Relaxed structures: amorphous Al74Mg18Ba8 oxynitride with 13% N

A learned potential made each cell by melting and quenching, and DFT then relaxed it at 0 K.

A cell of the glass, with its volume free (Al31Ba3Mg8N7O47), relaxed in r2SCAN+rVV10:
96
Lattice="10.4199 0 0 0 10.4199 0 0 0 10.4199" pbc="T T T"
Al 6.146 10.181 0.04
Al 10.046 10.247 0.247
O 6.657 8.582 0.441
O 0.936 5.878 0.452
O 9.846 8.481 0.464
Al 2.589 10.11 0.47
O 2.159 8.372 0.741
O 6.336 1.315 0.776
Al 1.705 4.351 0.818
Mg 4.244 7.985 0.923
Al 6.852 6.967 1.048
Al 9.767 2.432 1.464
Al 4.766 4.764 1.548
O 10.084 0.707 1.768
O 2.848 0.695 1.881
O 5.324 6.429 1.894
O 3.106 4.476 2.044
N 0.821 3.317 2.118
Al 6.646 1.971 2.357
O 8.379 2.951 2.448
Ba 9.374 5.458 2.404
O 5.821 3.691 2.565
O 7.592 7.214 2.584
Mg 2.018 8.253 2.733
O 3.974 8.772 2.685
Mg 1.269 1.173 2.992
Al 3.866 0.044 3.228
O 5.255 1.135 3.442
O 0.642 7.071 3.412
O 7.66 0.982 3.534
Al 2.14 3.744 3.452
Ba 9.026 9.177 3.472
Al 6.13 7.001 3.634
O 1.307 9.763 3.764
Al 8.719 2.458 4.233
Al 6.114 4.128 4.298
N 2.455 2.222 4.458
O 6.309 8.523 4.547
O 6.835 5.664 4.596
O 2.188 5.114 4.733
O 4.462 6.755 4.707
Al 6.434 0.978 4.812
O 9.624 3.857 4.899
Al 1.127 6.526 4.947
O 9.841 1.252 4.954
O 3.651 9.861 4.986
O 7.084 2.854 5.082
O 4.628 3.967 5.241
Al 4.693 8.462 5.254
Al 1.922 9.597 5.373
Al 3.82 2.378 5.692
Al 3.732 5.457 5.661
O 2.051 7.815 5.817
Mg 0.982 2.086 5.87
O 7.509 0.271 6.141
O 9.779 9.026 6.102
O 5.2 1.29 6.156
O 10.351 6.202 6.207
Al 9.308 0.273 6.345
Al 9.856 4.511 6.499
Mg 6.666 6.973 6.52
O 1.383 0.225 6.697
O 5.138 8.188 6.922
Mg 6.936 3.648 7.061
O 0.767 3.568 7.226
Al 9.783 7.641 7.193
O 3.28 2.783 7.331
Al 6.341 0.695 7.358
N 3.144 5.708 7.508
Al 2.344 7.397 7.566
O 8.64 4.419 7.729
N 6.119 5.327 7.74
O 9.566 1.297 7.766
Al 2.293 4.111 7.926
N 8.173 7.365 7.9
O 3.033 9.018 8.062
Al 1.428 9.753 8.243
O 6.896 2.08 8.296
N 0.773 7.92 8.437
Al 4.694 8.759 8.534
Al 7.725 5.724 8.599
O 5.946 10.058 8.654
Al 4.716 5.697 8.768
Mg 0.586 2.249 8.942
Al 8.417 1.633 9.08
O 4.605 7.291 9.524
O 1.985 3.593 9.63
Mg 8.253 8.417 9.597
Ba 4.304 2.202 9.657
N 1.229 0.326 9.765
O 8.423 0.019 9.85
O 9.445 2.563 10.16
O 4.663 4.636 10.233
Al 0.808 7.513 10.291
O 7.738 5.99 10.372
O 4.297 9.845 10.376

A cell of the glass, with its volume free (Al31Ba4Mg7N7O47), relaxed in r2SCAN+rVV10:
96
Lattice="10.6412 0 0 0 10.6412 0 0 0 10.6412" pbc="T T T"
O 6.301 4.164 0.026
Al 1.809 4.205 0.061
O 8.545 8.693 0.14
Al 4.842 6.887 0.25
O 3.89 8.319 0.212
N 8.999 3.632 0.364
O 5.161 1.708 0.546
O 1.015 2.494 0.546
N 1.109 9.156 0.491
Mg 6.707 9.388 0.505
Al 4.695 3.474 0.562
O 4.232 5.517 1.102
Al 7.636 4.228 1.35
Al 10.082 2.707 1.398
O 5.928 7.737 1.435
O 10.525 6.5 1.518
O 6.914 0.173 1.746
O 1.824 4.698 1.816
Mg 8.845 7.467 1.773
Al 0.826 7.988 1.775
O 7.703 5.888 1.892
O 9.563 1.189 2.018
Al 5.282 0.805 2.136
Mg 4.111 8.543 2.214
O 3.932 10.417 2.345
O 4.47 3.421 2.456
Al 3.441 4.86 2.492
Al 0.34 5.232 2.626
O 2.324 7.756 2.635
Ba 1.472 0.353 2.652
O 10.235 8.852 2.72
Al 7.949 1.188 2.763
N 7.48 3.131 2.877
Al 6.556 6.849 2.885
O 10.187 3.721 3.018
O 7.833 7.963 3.52
O 5.797 1.362 3.747
Al 5.806 3.291 3.732
O 5.998 5.398 3.891
O 4.969 7.803 4.029
Al 9.094 9.145 3.991
Al 8.72 3.753 4.142
O 3.253 5.617 4.071
O 8.46 0.166 4.199
O 0.656 6.058 4.165
Al 2.126 7.008 4.174
Al 4.739 6.196 4.802
O 2.227 8.281 5.338
Mg 4.059 9.137 5.311
O 5.165 3.092 5.376
O 3.722 0.393 5.522
Al 5.207 1.307 5.509
O 8.145 2.623 5.493
N 8.987 5.044 5.467
O 9.805 8.754 5.514
Al 8.208 0.879 5.8
Al 0.101 5.48 5.771
Ba 7.522 7.126 6.043
O 6.598 0.334 6.345
Al 0.721 8.597 6.291
O 1.161 4.249 6.429
O 4.7 6.298 6.487
Al 8.28 3.911 6.764
O 0.507 6.863 6.873
O 9.328 0.871 7.064
O 4.654 9.145 7.249
O 1.2 10.05 7.185
Mg 3.179 0.093 7.432
Ba 3.909 3.888 7.384
O 6.84 4.25 7.754
Al 6.136 9.935 7.794
Al 0.126 0.583 7.929
O 4.781 1.408 7.953
Al 0.575 3.729 7.968
Mg 4.179 7.411 7.971
O 7.441 8.715 8.038
O 9.462 3.712 8.053
O 1.157 2.069 8.323
Al 0.94 6.828 8.621
O 2.393 7.803 8.747
O 10.202 7.948 9.047
Al 6.613 5.196 9.204
Al 8.431 7.865 9.173
N 0.927 5.08 9.307
O 8.081 6.172 9.301
O 5.3 6.378 9.28
O 10.078 0.238 9.499
Ba 7.959 1.777 9.458
O 6.035 10.348 9.545
N 2.946 0.208 9.601
Al 4.66 0.871 9.648
Mg 9.556 4.941 9.709
Al 2.097 1.797 9.877
N 3.259 3.284 10.082
Al 2.558 9.106 10.051
Al 10.228 9.358 10.257

A cell of the glass, with its volume free (Al31Ba3Mg8N7O47), relaxed in r2SCAN+rVV10:
96
Lattice="10.521 0 0 0 10.521 0 0 0 10.521" pbc="T T T"
Al 3.946 2.062 0.016
Mg 0.963 2.075 0.162
Ba 8.602 1.012 0.278
O 2.599 3.186 0.3
O 8.665 8.711 0.285
O 3.087 0.52 0.354
O 6.303 6.894 0.44
O 5.345 2.746 0.736
O 1.32 5.596 0.798
O 1.693 8.623 0.826
Al 10.08 5.014 0.883
Al 4.654 6.901 1.006
O 4.6 8.721 1.307
Al 3.123 9.619 1.363
Al 2.516 4.424 1.523
O 6.829 10.082 1.729
O 3.878 5.456 1.785
O 9.929 6.797 1.823
Al 1.135 7.192 1.802
O 0.469 1.372 1.902
Al 9.035 8.354 1.987
O 7.102 4.46 2.143
Al 6.169 2.988 2.203
O 9.959 3.992 2.286
O 7.723 2.086 2.455
Al 6.013 8.704 2.678
O 5.289 7.043 2.898
O 10.248 9.28 2.894
Al 0.96 0.038 3.034
O 7.689 7.947 3.017
O 2.649 9.848 3.043
O 2.023 3.634 3.051
Mg 6.996 6.132 3.056
Al 6.75 0.65 3.178
Al 0.442 2.642 3.221
Al 8.462 3.725 3.223
O 2.121 6.956 3.15
Al 3.739 6.424 3.544
O 5.568 2.052 3.589
N 5.432 9.811 4.03
N 0.946 1.205 4.435
O 9.489 2.827 4.371
O 8.065 5.105 4.431
Al 3.747 9.223 4.432
O 7.812 0.291 4.573
Al 2.783 3.797 4.669
O 3.986 5.089 4.675
Mg 9.535 0.931 5.037
O 3.924 7.539 5.009
Ba 9.607 7.67 5.157
Al 5.308 2.078 5.37
N 3.544 2.399 5.547
Al 6.567 9.925 5.46
Al 2.285 1.076 5.626
O 1.331 4.276 5.656
O 2.806 9.886 5.762
O 6.534 3.15 6.034
Al 7.443 4.66 6.033
Mg 10.158 3.386 6.113
O 7.332 8.56 6.149
Al 4.443 6.228 6.193
O 6.264 5.91 6.428
O 5.786 0.638 6.513
O 1.459 7.173 6.477
O 0.212 9.63 6.723
Al 1.724 5.511 6.837
Al 1.809 8.841 6.846
O 9.518 1.594 6.902
O 1.752 1.408 7.334
Mg 7.787 2.319 7.343
N 8.707 4.283 7.348
O 3.416 5.151 7.265
Al 6.612 7.483 7.265
Mg 3.27 3.072 7.46
O 4.853 7.543 7.473
Al 0.167 0.591 7.685
Al 5.574 0.7 8.349
O 0.912 5.056 8.323
N 2.552 9.206 8.526
O 7.675 7.433 8.606
N 4.058 1.7 8.741
Al 2.573 0.543 8.832
Al 9.805 4.527 8.78
Al 4.145 8.348 8.847
O 7.025 1.517 8.88
O 5.452 9.576 9.101
O 0.245 7.678 9.32
N 0.623 0.414 9.467
Mg 1.843 6.347 9.52
Al 9.058 7.421 9.639
Ba 6.48 4.812 9.682
Al 1.073 9.16 9.727
O 9.108 5.681 10.036
O 3.692 6.997 9.96
O 10.125 3.463 10.188
Mg 6.64 8.788 10.483

A cell of the glass, with its volume free (Al31Ba4Mg7N7O47), relaxed in r2SCAN+rVV10:
96
Lattice="10.514 0 0 0 10.514 0 0 0 10.514" pbc="T T T"
Al 5.718 9.235 0.102
Ba 7.292 3.962 0.204
Al 4.004 7.097 0.183
Al 10.134 6.129 0.311
O 9.666 4.383 0.414
O 2.599 0.126 0.452
O 5.679 7.535 0.571
Mg 8.78 8.616 0.69
O 4.112 5.378 0.793
O 4.194 2.637 0.873
N 1.277 2.182 0.979
O 1.331 5.296 1.053
Al 0.583 0.498 1.196
O 3.042 8.179 1.213
O 7.459 1.559 1.341
Al 0.432 3.683 1.331
O 5.067 10.25 1.349
O 10.504 7.575 1.469
Al 3.421 9.997 1.988
Mg 6.612 6.886 2.22
Al 1.593 8.089 2.152
Mg 5.403 1.459 2.271
O 6.303 4.836 2.423
O 1.366 9.849 2.443
O 9.871 0.697 2.584
Mg 2.591 2.754 2.64
Al 4.521 5.206 2.57
O 8.125 8.116 2.572
Al 8.264 1.321 2.877
O 3.459 1.095 3.079
O 0.64 3.572 3.116
Mg 1.284 5.447 3.173
O 3.135 4.515 3.347
O 4.901 6.737 3.321
Al 9.901 7.574 3.349
O 8.425 2.953 3.595
O 9.674 5.863 3.555
O 3.88 9.264 3.633
O 7.271 0.256 3.783
N 1.421 7.369 3.799
Al 6.932 3.943 3.858
O 5.6 2.794 3.957
Al 7.805 9.149 4.034
Al 0.271 10.376 3.952
Al 10.053 3.02 4.371
Al 4.814 8.049 4.448
Al 3.472 0.184 4.624
N 9.616 8.994 4.604
O 6.5 8.307 4.906
O 10.402 1.415 4.959
O 7.383 5.163 4.995
Al 9.093 5.512 5.175
N 1.794 10.179 5.234
Al 2.072 8.327 5.268
Al 5.142 2.355 5.634
O 4.758 0.64 5.698
O 10.092 4.172 5.682
Ba 2.969 5.307 5.935
O 3.745 7.886 5.879
Mg 6.896 6.767 6.136
O 8.916 6.901 6.212
Al 0.756 0.716 6.337
O 3.677 2.998 6.407
Al 9.893 8.369 6.453
O 6.461 2.904 6.639
O 1.107 7.647 6.67
O 5.307 5.735 6.811
O 10.089 10.199 7.164
Ba 6.758 0.121 7.439
O 1.238 1.979 7.38
Al 6.257 4.419 7.543
Al 2.827 2.504 7.844
Mg 4.778 7.418 7.859
O 6.754 7.832 7.879
O 7.771 5.241 8.139
Ba 9.77 3.42 8.203
O 9.537 8.158 8.331
Al 1.518 7.458 8.416
Al 8.132 6.973 8.596
O 3.359 1.156 8.856
O 1.562 9.189 8.868
Al 10.323 9.684 8.86
O 5.477 3.998 9.049
O 8.044 1.787 9.093
N 3.103 6.704 9.097
O 0.553 6.139 9.241
O 4.56 9.139 9.227
N 2.613 3.653 9.332
Al 3.054 10.011 9.38
Al 2.054 5.319 9.854
Al 4.234 3.964 10.184
O 7.322 9.717 10.226
Al 8.214 0.722 10.43
O 8.531 6.808 10.367
Al 2.746 1.927 10.465
N 9.885 10.35 10.48

A cell of the glass, with its volume free (Al33Ba3Mg8N7O50), relaxed in r2SCAN+rVV10:
101
Lattice="10.6762 0 0 0 10.6762 0 0 0 10.6762" pbc="T T T"
O 9.832 8.131 0.023
Mg 8.356 9.516 0.009
Al 8.987 6.591 0.198
Mg 6.421 1.879 0.447
O 10.215 2.368 0.434
O 7.918 3.386 0.391
O 5.355 4.186 0.39
O 4.259 1.806 0.746
Al 1.269 2.354 0.752
N 1.737 4.112 0.904
N 7.254 6.478 0.988
Al 6.853 4.705 1.21
Mg 3.786 3.908 1.586
O 3.812 9.918 1.551
Al 9.039 2.17 1.742
Ba 2.754 7.317 1.839
O 1.79 1.122 1.925
O 9.615 6.359 1.907
O 7.497 1.322 2.032
O 8.005 9.096 2.041
Al 3.55 0.872 2.096
Mg 0.227 4.835 2.338
Al 8.085 7.303 2.397
O 9.819 0.646 2.598
O 9.537 3.486 2.773
O 6.808 4.24 2.922
O 0.952 9.063 2.912
Al 8.218 10.626 2.899
Al 0.761 0.116 2.984
O 3.751 5.172 3.039
Ba 5.458 9.272 3.55
O 4.186 1.116 3.687
O 1.711 3.5 3.732
Al 8.224 3.822 3.854
N 0.888 6.078 3.942
O 7.202 7.231 3.945
Al 0.538 7.899 4.142
Al 2.403 5.056 4.151
O 3.925 7.662 4.448
O 7.48 10.536 4.48
O 1.276 0.733 4.577
O 8.786 5.216 4.819
Ba 5.458 5.449 4.894
O 9.64 7.953 4.95
Al 1.321 2.483 5.082
O 8.154 2.586 5.057
Al 10.538 5.162 5.242
Al 8.313 6.869 5.227
Al 4.062 1.442 5.398
Al 7.342 1.163 5.603
N 1.383 8.527 5.739
O 2.844 5.621 5.839
Al 2.925 7.471 5.849
O 0.114 3.527 5.862
O 5.688 1.89 6.016
O 2.864 2.575 6.003
Al 1.661 10.359 6.013
O 3.523 10.596 6.237
O 10.271 6.175 6.692
Al 10.548 7.994 6.671
Mg 9.168 2.804 6.843
O 7.512 6.857 6.86
N 0.571 0.511 7.189
Mg 2.911 4.155 7.195
N 8.052 0.956 7.297
O 9.126 8.955 7.256
Al 6.023 3.025 7.411
O 3.663 8.082 7.375
O 7.578 3.9 7.514
O 4.887 4.336 7.464
Al 4.306 9.704 7.589
O 6.095 9.699 7.581
Al 9.542 10.627 7.595
Al 7.459 8.463 7.717
Al 7.669 5.517 8.217
O 1.409 4.881 8.44
Al 0.032 5.904 8.373
O 0.589 7.644 8.415
Al 6.759 0.523 8.531
O 10.056 2.647 8.622
O 5.606 1.931 8.792
Al 0.508 1.278 8.853
O 6.219 5.792 9.094
Mg 2.965 7.478 9.073
O 3.892 10.663 9.094
O 3.472 3.417 9.222
Al 4.838 4.747 9.365
N 9.249 5.391 9.405
O 7.568 8.22 9.391
O 10.149 10.459 9.407
Al 3.788 1.734 9.628
Al 0.327 8.882 9.714
O 1.889 1.575 9.907
Al 9.317 3.517 9.943
Al 2.252 4.527 9.918
O 3.452 5.818 9.891
O 7.166 0.295 10.179
O 4.481 8.218 10.192
O 1.986 8.908 10.242
Mg 6.122 7.319 10.263
Al 3.583 9.622 10.524

A cell of the glass, with its volume free (Al32Ba4Mg8N8O48), relaxed in r2SCAN+rVV10:
100
Lattice="10.7074 0 0 0 10.7074 0 0 0 10.7074" pbc="T T T"
O 2.316 5.359 0.042
O 9.206 7.457 0.031
O 8.754 2.627 0.237
O 6.609 7.146 0.238
O 1.315 2.748 0.276
O 4.144 7.542 0.452
Mg 2.314 1.134 0.636
Al 9.406 4.212 0.624
O 6.587 0.612 0.757
Al 5.257 1.78 0.812
O 8.017 5.146 1.067
Al 1.682 4.216 1.205
Mg 9.229 1.005 1.281
Al 8.03 6.891 1.334
N 0.958 7.35 1.439
Mg 2.903 6.615 1.623
Al 5.545 7.917 1.568
N 9.771 9.737 1.644
O 5.333 3.284 1.653
O 2.08 10.213 1.698
O 3.929 1.279 1.882
N 10.685 4.498 1.921
Al 0.769 9.12 2.018
O 7.333 8.581 2.12
O 3.081 4.644 2.272
O 4.868 9.377 2.433
Mg 6.55 10.358 2.455
Al 10.687 6.212 2.583
O 5.638 6.599 2.748
Al 3.498 10.418 2.704
Al 3.881 3.02 2.851
O 9.097 6.996 2.882
Al 8.91 8.84 3.014
O 9.462 1.736 3.069
Ba 7.315 3.515 3.097
Mg 0.231 2.879 3.152
N 2.128 2.686 3.578
O 7.142 0.816 3.85
O 0.887 8.849 3.768
O 3.135 6.96 3.863
Mg 2.405 4.762 4.179
O 0.717 5.99 4.194
O 4.853 3.214 4.302
Al 4.854 6.907 4.267
O 3.317 0.105 4.387
Al 8.843 0.723 4.417
Al 1.638 7.504 4.588
N 9.013 9.554 4.723
Al 2.131 1.334 4.793
O 0.562 0.485 5.077
Al 0.087 9.46 5.329
O 5.371 8.113 5.442
O 5.228 5.678 5.509
O 7.257 3.924 5.644
Ba 7.852 6.951 5.683
Ba 5.556 10.552 5.664
Al 5.467 3.957 5.766
O 9.251 1.832 5.897
O 2.355 4.915 6.097
N 0.869 7.905 6.214
Mg 0.616 5.775 6.281
O 1.897 2.078 6.444
Al 8.59 3.337 6.565
Al 0.218 1.31 6.705
O 9.7 4.791 6.77
Al 2.854 3.5 7.021
Mg 4.718 6.892 6.981
N 4.696 3.407 7.313
O 0.358 10.238 7.412
O 4.301 0.635 7.672
Al 1.124 8.512 7.945
Al 5.194 1.999 8.326
O 8.125 3.464 8.306
N 10.426 1.937 8.417
Al 9.057 5 8.443
O 8.112 6.442 8.378
O 5.737 7.8 8.415
O 1.936 3.997 8.487
O 2.842 8.858 8.467
O 3.716 6.394 8.613
O 6.894 1.196 8.764
O 0.913 6.808 8.83
Al 3.401 10.501 8.86
Al 0.247 0.207 9.097
Al 2.237 5.643 9.061
Al 8.634 1.936 9.251
Al 7.215 7.596 9.342
Al 0.667 3.159 9.36
Al 4.225 8.029 9.43
O 1.957 0.48 9.573
O 0.168 9.036 9.63
O 10.201 4.582 9.739
O 7.671 9.273 9.686
O 4.783 9.851 9.849
Al 6.44 10.53 9.843
O 4.604 2.134 9.976
O 9.4 0.356 10.056
Ba 5.287 4.896 10.367
Al 0.275 7.359 10.437
Al 9.256 9.327 10.588
